Relaxed structures from a DFT study of F on O's site in a stack of monoclinic HfO2(010) between Pt(111) electrodes

They can include metastable forms and reference structures, such as a clean host or a free molecule. Learned potentials proposed many of the starting structures, and made any amorphous part.

A periodic cell (FHf56O111Pt80), relaxed in r2SCAN:
248
Lattice="10.9768 0 0 3.1423 9.7328 0 -0.1696 0.1661 30.4492" pbc="T T T"
Pt 11.858 4.746 -0.001
Pt 9.067 4.791 0.05
Pt 10.571 7.227 0.05
Pt 6.658 9.642 0.007
Pt 9.342 9.604 0.029
Pt 7.563 2.175 0.06
Pt 10.301 2.301 0.055
Pt 5.145 7.125 0.107
Pt 3.804 9.647 0.121
Pt 12.003 9.557 0.091
Pt 2.358 7.163 0.2
Pt 2.188 3.895 2.237
Pt 4.927 3.851 2.237
Pt 0.731 1.492 2.325
Pt 3.47 1.452 2.255
Pt 7.692 3.852 2.309
Pt 10.433 3.893 2.328
Pt 3.71 6.285 2.316
Pt 6.449 6.288 2.28
Pt 5.157 8.785 2.318
Pt 6.17 1.428 2.36
Pt 8.95 1.44 2.439
Pt 9.175 6.312 2.35
Pt 11.917 6.337 2.404
Pt 7.904 8.737 2.367
Pt 10.634 8.769 2.464
Pt 13.389 8.757 2.455
Pt 3.559 3.009 4.512
Pt 5.052 5.444 4.546
Pt 2.092 0.586 4.616
Pt 4.828 0.577 4.641
Pt 6.312 2.997 4.564
Pt 9.074 3.028 4.645
Pt 11.804 3.021 4.612
Pt 2.338 5.454 4.596
Pt 7.798 5.465 4.557
Pt 10.57 5.472 4.637
Pt 6.508 7.887 4.583
Pt 7.591 0.579 4.746
Pt 10.332 0.585 4.722
Pt 3.788 7.889 4.672
Pt 9.277 7.899 4.654
Pt 12.044 7.893 4.734
Pt 4.926 2.15 6.844
Pt 3.69 4.619 6.798
Pt 6.491 4.613 6.766
Pt 2.196 2.148 6.879
Pt 7.723 2.161 6.911
Pt 9.219 4.619 6.853
Pt 11.915 4.621 6.89
Pt 5.173 7.047 6.863
Pt 7.941 7.028 6.857
Pt 6.597 9.414 6.919
Pt 10.425 2.158 6.989
Pt 2.452 7.053 7.02
Pt 10.674 7.08 6.955
Pt 3.863 9.458 6.983
Pt 9.345 9.474 7.011
Pt 12.114 9.469 7.1
Pt 5.116 3.836 8.992
Pt 3.556 1.241 9.136
Pt 2.373 3.821 9.054
Pt 7.868 3.8 9.134
Pt 6.534 6.164 9.13
Pt 0.736 1.225 9.209
Pt 6.38 1.44 9.17
Pt 7.914 8.489 9.248
Pt 10.553 3.811 9.342
Pt 9.345 6.194 9.266
Pt 12.038 6.231 9.288
Pt 3.808 6.28 9.252
Pt 10.718 8.676 9.327
Pt 5.196 8.583 9.44
Pt 13.453 8.62 9.537
Pt 9.054 1.374 9.633
O 6.398 1.842 11.145
O 2.397 3.741 11.075
O 3.617 0.999 11.166
O 0.907 1.338 11.252
O 4.282 6.129 11.252
O 7.757 8.035 11.437
O 10.284 8.818 11.399
F 8.08 5.307 11.609
Hf 11.5 3.199 11.7
Hf 6.25 6.403 11.873
Hf 12.355 8.747 11.919
Hf 5.352 0.288 11.976
Hf 9.475 6.954 12.223
Hf 5.271 9.762 12.221
Hf 8.011 2.27 12.334
Hf 3.508 4.673 12.439
O 11.655 7.086 12.701
O 10.018 2.48 12.905
O 5.557 4.779 12.915
O 3.006 9.013 13.202
O 8.537 0.491 13.297
O 5.415 7.834 13.255
O 3.825 0.155 13.39
O 1.459 4.103 13.37
O 6.232 1.585 13.492
O 10.04 5.429 13.487
O 7.708 6.587 13.545
O 3.872 3.042 13.605
O 1.466 1.274 13.719
O 9.281 8.586 13.65
O 7.761 3.584 13.8
O 3.025 6.066 13.778
Hf 10.449 1.054 14.376
Hf 11.937 5.858 14.395
Hf 5.73 3.419 14.491
Hf 7.292 8.316 14.578
Hf 3.836 7.601 14.807
Hf 2.329 2.715 14.931
Hf 8.555 5.143 14.916
Hf 7.005 0.264 14.972
O 12.766 7.487 15.416
O 11.23 2.548 15.549
O 6.506 4.983 15.583
O 8.221 9.756 15.743
O 8.896 0.821 15.865
O 5.727 8.114 15.909
O 3.415 9.368 15.939
O 4.221 3.26 16.044
O 1.843 4.502 15.988
O 10.476 5.688 15.956
O 6.557 2.05 16.062
O 8.116 6.908 16.094
O 2.642 1.299 16.361
O 8.883 3.771 16.406
O 4.137 6.246 16.367
O 10.491 8.572 16.372
Hf 10.916 3.898 17.039
Hf 12.493 8.752 17.001
Hf 4.645 1.467 17.107
Hf 6.183 6.326 17.071
Hf 8.094 2.252 17.514
Hf 3.373 4.682 17.479
Hf 9.666 7.078 17.516
Hf 4.94 9.526 17.474
O 10.112 2.359 18.146
O 11.721 7.203 18.116
O 5.388 4.815 18.177
O 6.949 9.665 18.188
O 1.478 4.084 18.508
O 3.046 8.952 18.485
O 8.522 0.425 18.566
O 6.174 1.656 18.579
O 3.823 2.872 18.63
O 10.101 5.297 18.617
O 7.732 6.514 18.568
O 5.382 7.737 18.59
O 1.48 1.146 18.956
O 7.747 3.586 18.991
O 3.057 6.007 18.997
O 9.348 8.436 18.998
Hf 10.432 1 19.624
Hf 12.006 5.879 19.638
Hf 5.721 3.46 19.665
Hf 7.303 8.313 19.655
Hf 6.99 0.26 20.08
Hf 2.29 2.668 20.073
Hf 8.56 5.128 20.101
Hf 3.853 7.553 20.07
O 11.247 2.527 20.732
O 12.791 7.437 20.728
O 4.972 0.116 20.755
O 6.536 4.977 20.774
O 8.891 0.823 21.087
O 4.196 3.266 21.126
O 10.466 5.723 21.119
O 5.768 8.125 21.106
O 1.828 4.471 21.174
O 8.113 6.912 21.233
O 3.42 9.354 21.176
O 6.53 2.039 21.255
O 8.906 3.731 21.528
O 2.647 1.314 21.558
O 4.182 6.203 21.552
O 10.436 8.663 21.606
Hf 10.895 3.893 22.204
Hf 6.197 6.35 22.244
Hf 12.479 8.787 22.229
Hf 4.655 1.469 22.263
Hf 3.356 4.657 22.64
Hf 8.076 2.219 22.696
Hf 9.661 7.137 22.691
Hf 4.956 9.528 22.66
O 10.104 2.37 23.334
O 5.347 4.844 23.365
O 11.685 7.253 23.355
O 7.021 9.652 23.365
O 3.807 2.876 23.727
O 1.446 4.075 23.705
O 10.08 5.306 23.711
O 7.749 6.602 23.746
O 5.388 7.733 23.73
O 3.041 8.925 23.675
O 8.508 0.434 23.767
O 6.179 1.627 23.852
O 7.684 3.674 24.011
O 1.518 1.13 24.146
O 2.991 6.017 24.108
O 9.424 8.399 24.336
Hf 10.442 0.993 24.792
Hf 5.687 3.462 24.804
Hf 11.968 5.849 24.782
Hf 7.361 8.372 24.877
Hf 8.521 5.165 25.169
Hf 3.894 7.486 25.188
Hf 2.315 2.692 25.284
Hf 7.054 0.241 25.447
O 6.566 4.966 25.878
O 11.291 2.431 25.965
O 12.867 7.196 26.139
O 8.184 9.832 26.058
O 8.938 0.717 26.208
O 4.21 3.133 26.214
O 10.362 5.688 26.181
O 5.763 8.125 26.193
O 3.429 9.222 26.24
O 8.924 3.552 26.322
O 1.754 4.43 26.369
O 4.253 6.043 26.641
O 8.089 6.901 26.595
O 6.563 2.029 26.715
O 2.611 1.342 26.776
O 10.6 8.534 27.073
Hf 10.702 3.799 27.329
Hf 6.204 6.312 27.425
Hf 4.569 1.529 27.464
Hf 12.675 8.957 27.471
Hf 4.996 9.436 27.745
Hf 2.623 5.647 27.807
Hf 9.795 6.837 27.915
Hf 7.769 3.177 27.989
O 6.315 4.57 28.403
O 8.942 4.965 28.371
O 11.497 5.443 28.379
O 6.904 9.623 28.447
O 9.701 2.484 28.491
O 2.199 7.393 28.627
O 5.037 7.538 28.555
O 3.226 9.866 28.574
Pt 4.698 2.392 30.112
Pt 3.393 4.786 30.194
Pt 1.962 2.469 30.31
Pt 6.075 4.752 30.446
Pt 7.724 7.352 30.376

A periodic cell (FHf56O111Pt80), relaxed in r2SCAN:
248
Lattice="10.9768 0 0 3.1423 9.7328 0 -0.1696 0.1661 30.4492" pbc="T T T"
Pt 11.867 4.74 0.002
Pt 9.075 4.782 0.05
Pt 6.671 9.631 0.01
Pt 9.355 9.594 0.03
Pt 7.573 2.165 0.055
Pt 10.31 2.293 0.05
Pt 5.168 7.119 0.108
Pt 10.589 7.22 0.051
Pt 12.015 9.548 0.085
Pt 3.817 9.64 0.12
Pt 2.379 7.16 0.196
Pt 2.207 3.894 2.239
Pt 4.946 3.851 2.237
Pt 3.487 1.448 2.257
Pt 0.745 1.494 2.322
Pt 7.709 3.853 2.305
Pt 10.452 3.897 2.327
Pt 3.729 6.285 2.316
Pt 6.47 6.289 2.282
Pt 5.173 8.784 2.319
Pt 6.186 1.422 2.358
Pt 8.964 1.435 2.427
Pt 9.194 6.311 2.357
Pt 11.933 6.334 2.41
Pt 7.92 8.731 2.373
Pt 13.404 8.755 2.447
Pt 10.648 8.76 2.466
Pt 3.576 3.011 4.51
Pt 5.073 5.448 4.55
Pt 2.106 0.587 4.612
Pt 4.842 0.572 4.641
Pt 6.329 2.999 4.556
Pt 9.089 3.037 4.63
Pt 11.822 3.027 4.611
Pt 2.356 5.458 4.596
Pt 7.82 5.476 4.566
Pt 6.522 7.888 4.593
Pt 7.606 0.582 4.737
Pt 10.348 0.59 4.708
Pt 10.588 5.481 4.659
Pt 3.802 7.889 4.67
Pt 9.296 7.897 4.678
Pt 12.061 7.897 4.737
Pt 4.936 2.146 6.832
Pt 3.703 4.618 6.794
Pt 6.503 4.625 6.761
Pt 2.21 2.14 6.877
Pt 7.738 2.173 6.893
Pt 9.241 4.65 6.868
Pt 11.937 4.623 6.897
Pt 5.193 7.042 6.88
Pt 7.959 7.033 6.901
Pt 6.61 9.406 6.926
Pt 10.443 2.172 6.967
Pt 2.46 7.045 7.024
Pt 10.669 7.073 7.007
Pt 3.873 9.451 6.968
Pt 9.354 9.472 7.013
Pt 12.124 9.464 7.08
Pt 5.127 3.816 8.974
Pt 3.544 1.218 9.134
Pt 6.363 1.398 9.15
Pt 2.384 3.807 9.056
Pt 7.888 3.792 9.078
Pt 0.738 1.196 9.191
Pt 6.558 6.142 9.173
Pt 10.563 3.786 9.343
Pt 12.032 6.204 9.298
Pt 3.812 6.26 9.253
Pt 7.916 8.444 9.292
Pt 10.695 8.627 9.33
Pt 5.193 8.561 9.445
Pt 9.053 1.345 9.534
Pt 9.339 6.149 9.539
Pt 13.444 8.598 9.528
O 6.393 1.849 11.118
O 2.417 3.707 11.078
O 3.591 0.993 11.164
O 0.875 1.306 11.233
O 4.301 6.057 11.249
O 7.775 8.046 11.43
O 10.305 8.882 11.4
F 7.643 4.425 11.639
Hf 11.512 3.176 11.697
Hf 6.252 6.305 11.866
Hf 12.362 8.829 11.926
Hf 5.339 0.322 11.973
Hf 9.567 7.021 12.208
Hf 5.248 9.74 12.222
Hf 7.95 2.447 12.32
Hf 3.483 4.653 12.474
O 11.671 7.164 12.731
O 9.98 2.514 12.865
O 5.5 4.799 13.026
O 5.438 7.789 13.235
O 3.034 9.037 13.196
O 8.534 0.529 13.304
O 3.796 0.145 13.385
O 1.456 4.12 13.361
O 7.765 6.501 13.403
O 6.205 1.626 13.476
O 10.057 5.444 13.456
O 3.848 3.021 13.629
O 9.264 8.614 13.638
O 1.437 1.316 13.684
O 3.007 6.089 13.77
O 7.771 3.494 14.002
Hf 10.414 1.084 14.358
Hf 11.939 5.873 14.392
Hf 7.299 8.276 14.522
Hf 5.704 3.425 14.552
Hf 3.835 7.609 14.808
Hf 2.304 2.714 14.937
Hf 8.574 5.134 14.915
Hf 6.999 0.299 14.952
O 12.769 7.497 15.422
O 11.197 2.578 15.53
O 6.51 5.017 15.589
O 8.191 9.759 15.705
O 8.888 0.845 15.871
O 10.477 5.695 15.946
O 5.734 8.122 15.885
O 3.408 9.384 15.929
O 1.838 4.51 15.988
O 8.126 6.921 16.04
O 6.534 2.04 16.088
O 4.21 3.263 16.068
O 2.62 1.309 16.367
O 4.131 6.255 16.365
O 10.482 8.594 16.353
O 8.877 3.813 16.461
Hf 10.91 3.909 17.048
Hf 12.486 8.77 16.993
Hf 4.635 1.448 17.104
Hf 6.178 6.342 17.066
Hf 8.09 2.259 17.519
Hf 3.367 4.689 17.483
Hf 9.664 7.096 17.498
Hf 4.927 9.527 17.468
O 10.115 2.359 18.144
O 11.71 7.217 18.106
O 5.383 4.826 18.175
O 6.941 9.657 18.179
O 1.473 4.091 18.511
O 7.734 6.526 18.542
O 3.038 8.957 18.479
O 8.517 0.433 18.57
O 6.163 1.658 18.585
O 3.815 2.875 18.633
O 10.1 5.314 18.616
O 5.373 7.743 18.589
O 1.478 1.143 18.958
O 7.741 3.584 19.003
O 3.047 6.017 18.996
O 9.343 8.444 18.989
Hf 10.427 1.002 19.626
Hf 11.998 5.891 19.635
Hf 5.712 3.465 19.661
Hf 7.299 8.314 19.653
Hf 6.983 0.266 20.079
Hf 2.285 2.671 20.073
Hf 8.556 5.131 20.096
Hf 3.847 7.559 20.069
O 11.241 2.531 20.73
O 12.783 7.447 20.724
O 4.963 0.118 20.751
O 6.53 4.987 20.766
O 8.885 0.828 21.088
O 4.191 3.27 21.127
O 10.461 5.727 21.119
O 5.764 8.128 21.104
O 1.822 4.477 21.172
O 8.109 6.915 21.225
O 3.415 9.357 21.176
O 6.524 2.043 21.257
O 8.9 3.739 21.528
O 2.641 1.318 21.56
O 4.174 6.208 21.551
O 10.428 8.668 21.606
Hf 10.891 3.896 22.204
Hf 6.192 6.353 22.241
Hf 12.473 8.792 22.23
Hf 4.65 1.472 22.262
Hf 3.35 4.659 22.637
Hf 8.072 2.222 22.695
Hf 9.658 7.138 22.688
Hf 4.952 9.53 22.66
O 10.101 2.371 23.332
O 5.343 4.845 23.361
O 11.681 7.255 23.353
O 7.019 9.653 23.364
O 3.803 2.878 23.727
O 1.442 4.076 23.703
O 10.078 5.308 23.711
O 7.746 6.604 23.741
O 5.384 7.735 23.73
O 3.037 8.926 23.674
O 8.504 0.436 23.768
O 6.175 1.629 23.853
O 7.681 3.675 24.01
O 1.516 1.129 24.148
O 2.988 6.019 24.107
O 9.422 8.399 24.337
Hf 10.438 0.994 24.792
Hf 5.684 3.464 24.8
Hf 11.966 5.852 24.782
Hf 7.359 8.373 24.874
Hf 8.519 5.166 25.168
Hf 3.89 7.487 25.189
Hf 2.313 2.692 25.283
Hf 7.052 0.241 25.448
O 6.563 4.969 25.873
O 11.289 2.433 25.962
O 12.865 7.196 26.139
O 8.181 9.832 26.058
O 8.936 0.716 26.209
O 4.209 3.133 26.213
O 10.361 5.689 26.182
O 5.762 8.125 26.191
O 3.427 9.223 26.241
O 8.922 3.553 26.32
O 1.753 4.429 26.367
O 4.252 6.043 26.64
O 8.088 6.9 26.595
O 6.563 2.028 26.716
O 2.609 1.345 26.779
O 10.598 8.534 27.076
Hf 10.703 3.801 27.327
Hf 6.204 6.31 27.422
Hf 4.569 1.53 27.464
Hf 12.673 8.958 27.477
Hf 4.998 9.435 27.744
Hf 2.624 5.642 27.807
Hf 9.794 6.836 27.917
Hf 7.772 3.174 27.989
O 6.32 4.569 28.4
O 8.947 4.961 28.373
O 11.501 5.442 28.381
O 6.906 9.624 28.447
O 9.707 2.481 28.487
O 2.212 7.391 28.624
O 5.045 7.537 28.556
O 3.23 9.866 28.575
Pt 4.708 2.384 30.114
Pt 3.402 4.78 30.195
Pt 1.974 2.461 30.317
Pt 6.084 4.741 30.444
Pt 7.745 7.347 30.372

A periodic cell (FHf56O111Pt80), relaxed in r2SCAN:
248
Lattice="10.9768 0 0 3.1423 9.7328 0 -0.1696 0.1661 30.4492" pbc="T T T"
Pt 7.532 2.173 0.041
Pt 11.825 4.743 0.01
Pt 10.53 7.223 0.038
Pt 6.631 9.649 0.005
Pt 9.312 9.604 0.04
Pt 10.267 2.301 0.052
Pt 9.036 4.79 0.051
Pt 5.109 7.123 0.102
Pt 3.775 9.647 0.117
Pt 11.972 9.554 0.079
Pt 2.315 7.161 0.191
Pt 4.885 3.839 2.236
Pt 3.434 1.436 2.259
Pt 0.692 1.481 2.327
Pt 7.646 3.843 2.31
Pt 2.149 3.881 2.251
Pt 10.394 3.885 2.327
Pt 3.657 6.272 2.316
Pt 6.397 6.272 2.292
Pt 5.115 8.772 2.318
Pt 6.136 1.419 2.363
Pt 8.908 1.429 2.425
Pt 9.124 6.3 2.368
Pt 11.866 6.323 2.404
Pt 7.859 8.727 2.379
Pt 13.344 8.746 2.433
Pt 10.587 8.752 2.459
Pt 3.496 2.996 4.517
Pt 2.045 0.574 4.62
Pt 6.251 2.982 4.567
Pt 9.013 3.016 4.638
Pt 11.741 3.001 4.626
Pt 2.252 5.424 4.619
Pt 4.974 5.425 4.552
Pt 7.732 5.442 4.587
Pt 6.447 7.871 4.588
Pt 4.776 0.56 4.651
Pt 7.537 0.57 4.746
Pt 10.278 0.578 4.702
Pt 10.498 5.444 4.66
Pt 3.722 7.875 4.657
Pt 9.222 7.872 4.668
Pt 11.982 7.873 4.713
Pt 3.593 4.58 6.819
Pt 6.361 4.585 6.78
Pt 2.109 2.119 6.902
Pt 4.853 2.11 6.857
Pt 7.595 2.115 6.933
Pt 9.078 4.603 6.891
Pt 11.797 4.573 6.925
Pt 5.102 7.032 6.864
Pt 7.865 7.024 6.879
Pt 6.529 9.404 6.937
Pt 10.313 2.12 6.978
Pt 2.379 7.02 6.994
Pt 10.582 7.05 6.977
Pt 3.793 9.431 6.963
Pt 9.274 9.451 7.012
Pt 12.039 9.435 7.06
Pt 4.946 3.733 9.033
Pt 7.602 3.626 9.111
Pt 2.209 3.786 9.082
Pt 6.493 6.142 9.112
Pt 0.572 1.178 9.211
Pt 3.42 1.246 9.168
Pt 10.314 3.733 9.214
Pt 3.74 6.242 9.224
Pt 11.94 6.223 9.244
Pt 7.832 8.503 9.286
Pt 10.605 8.647 9.337
Pt 6.143 1.332 9.431
Pt 9.246 6.209 9.423
Pt 5.116 8.57 9.459
Pt 13.356 8.568 9.502
Pt 8.829 1.247 9.598
O 2.275 3.829 11.107
O 3.516 1.061 11.186
O 9.869 3.714 11.229
O 4.313 6.021 11.202
O 0.685 1.177 11.252
O 7.762 8.067 11.432
O 10.316 8.89 11.407
F 7.362 4.446 11.553
Hf 6.258 6.329 11.834
Hf 5.325 0.345 11.891
Hf 12.398 8.89 11.939
Hf 11.588 3.031 11.968
Hf 8.349 2.651 12.234
Hf 9.595 7.043 12.189
Hf 5.222 9.715 12.204
Hf 3.478 4.686 12.478
O 11.701 7.221 12.739
O 6.302 1.693 13.144
O 5.453 4.944 13.119
O 5.462 7.805 13.225
O 3.109 9.043 13.237
O 3.807 0.152 13.342
O 8.63 0.581 13.295
O 10.065 2.588 13.315
O 7.797 6.507 13.368
O 1.515 4.146 13.484
O 10.101 5.532 13.501
O 1.47 1.464 13.565
O 3.9 3.025 13.574
O 9.291 8.634 13.596
O 3.011 6.141 13.74
O 7.793 3.607 13.88
Hf 5.774 3.438 14.442
Hf 11.971 5.93 14.412
Hf 10.5 1.017 14.479
Hf 7.338 8.286 14.475
Hf 3.901 7.59 14.811
Hf 7.062 0.308 14.868
Hf 8.625 5.153 14.921
Hf 2.392 2.744 14.964
O 12.831 7.512 15.447
O 6.582 4.972 15.614
O 8.256 9.787 15.624
O 11.367 2.465 15.688
O 8.944 0.828 15.889
O 5.8 8.107 15.866
O 6.61 2.04 15.969
O 4.278 3.268 16.026
O 1.9 4.525 16.02
O 10.535 5.695 15.977
O 8.178 6.933 16.012
O 3.493 9.351 15.959
O 2.724 1.259 16.309
O 4.196 6.235 16.346
O 10.524 8.61 16.295
O 8.967 3.76 16.385
Hf 4.705 1.448 17.044
Hf 6.232 6.334 17.041
Hf 12.525 8.768 17.017
Hf 10.974 3.9 17.056
Hf 8.136 2.261 17.489
Hf 3.423 4.692 17.491
Hf 9.706 7.111 17.479
Hf 5.002 9.536 17.471
O 11.734 7.24 18.112
O 10.125 2.391 18.185
O 5.422 4.848 18.185
O 7.015 9.662 18.151
O 6.223 1.671 18.525
O 1.517 4.094 18.532
O 7.782 6.536 18.519
O 3.083 8.968 18.489
O 8.556 0.438 18.559
O 3.864 2.873 18.607
O 10.138 5.327 18.61
O 5.423 7.756 18.578
O 1.524 1.164 18.932
O 7.772 3.612 18.954
O 3.077 6.041 18.972
O 9.385 8.457 18.97
Hf 10.469 1.01 19.625
Hf 5.756 3.464 19.64
Hf 12.031 5.896 19.635
Hf 7.342 8.318 19.638
Hf 7.024 0.271 20.065
Hf 2.333 2.681 20.065
Hf 8.595 5.134 20.079
Hf 3.887 7.569 20.06
O 5.002 0.129 20.73
O 11.296 2.523 20.74
O 12.823 7.449 20.722
O 6.572 4.981 20.76
O 8.923 0.829 21.078
O 4.228 3.274 21.109
O 10.497 5.729 21.114
O 5.803 8.131 21.093
O 6.562 2.047 21.231
O 1.86 4.486 21.167
O 8.146 6.919 21.206
O 3.454 9.36 21.172
O 2.681 1.317 21.547
O 8.94 3.732 21.5
O 4.212 6.207 21.535
O 10.461 8.671 21.588
Hf 4.682 1.475 22.248
Hf 10.925 3.898 22.195
Hf 6.223 6.353 22.227
Hf 12.504 8.794 22.223
Hf 3.383 4.666 22.632
Hf 8.103 2.229 22.683
Hf 9.686 7.145 22.679
Hf 4.987 9.536 22.654
O 10.124 2.381 23.328
O 11.704 7.262 23.346
O 5.371 4.854 23.359
O 7.05 9.657 23.353
O 3.83 2.883 23.714
O 1.468 4.078 23.697
O 10.101 5.312 23.7
O 7.771 6.607 23.728
O 5.412 7.739 23.723
O 3.063 8.931 23.668
O 8.528 0.442 23.753
O 6.201 1.635 23.836
O 7.702 3.685 23.992
O 1.539 1.137 24.136
O 3.009 6.026 24.093
O 9.442 8.406 24.323
Hf 10.46 0.997 24.782
Hf 5.706 3.464 24.795
Hf 11.986 5.853 24.773
Hf 7.377 8.372 24.868
Hf 8.539 5.17 25.158
Hf 3.912 7.491 25.181
Hf 2.334 2.697 25.276
Hf 7.068 0.246 25.436
O 6.587 4.96 25.881
O 11.309 2.432 25.959
O 8.198 9.834 26.048
O 12.883 7.2 26.126
O 8.952 0.72 26.192
O 4.225 3.13 26.203
O 10.378 5.688 26.17
O 5.777 8.128 26.188
O 3.443 9.226 26.232
O 8.935 3.555 26.31
O 1.769 4.435 26.359
O 4.265 6.044 26.631
O 8.102 6.908 26.579
O 6.573 2.034 26.703
O 2.623 1.344 26.771
O 10.61 8.539 27.06
Hf 10.708 3.794 27.321
Hf 6.215 6.317 27.421
Hf 4.578 1.526 27.458
Hf 12.684 8.962 27.459
Hf 5.003 9.439 27.745
Hf 2.629 5.651 27.801
Hf 9.812 6.835 27.903
Hf 7.765 3.197 27.979
O 6.296 4.575 28.402
O 8.928 4.981 28.361
O 11.498 5.433 28.374
O 6.912 9.618 28.443
O 9.693 2.493 28.484
O 5.033 7.536 28.549
O 2.187 7.394 28.617
O 3.227 9.872 28.564
Pt 4.666 2.393 30.11
Pt 3.361 4.784 30.194
Pt 1.93 2.47 30.313
Pt 6.041 4.747 30.445
Pt 7.684 7.346 30.395
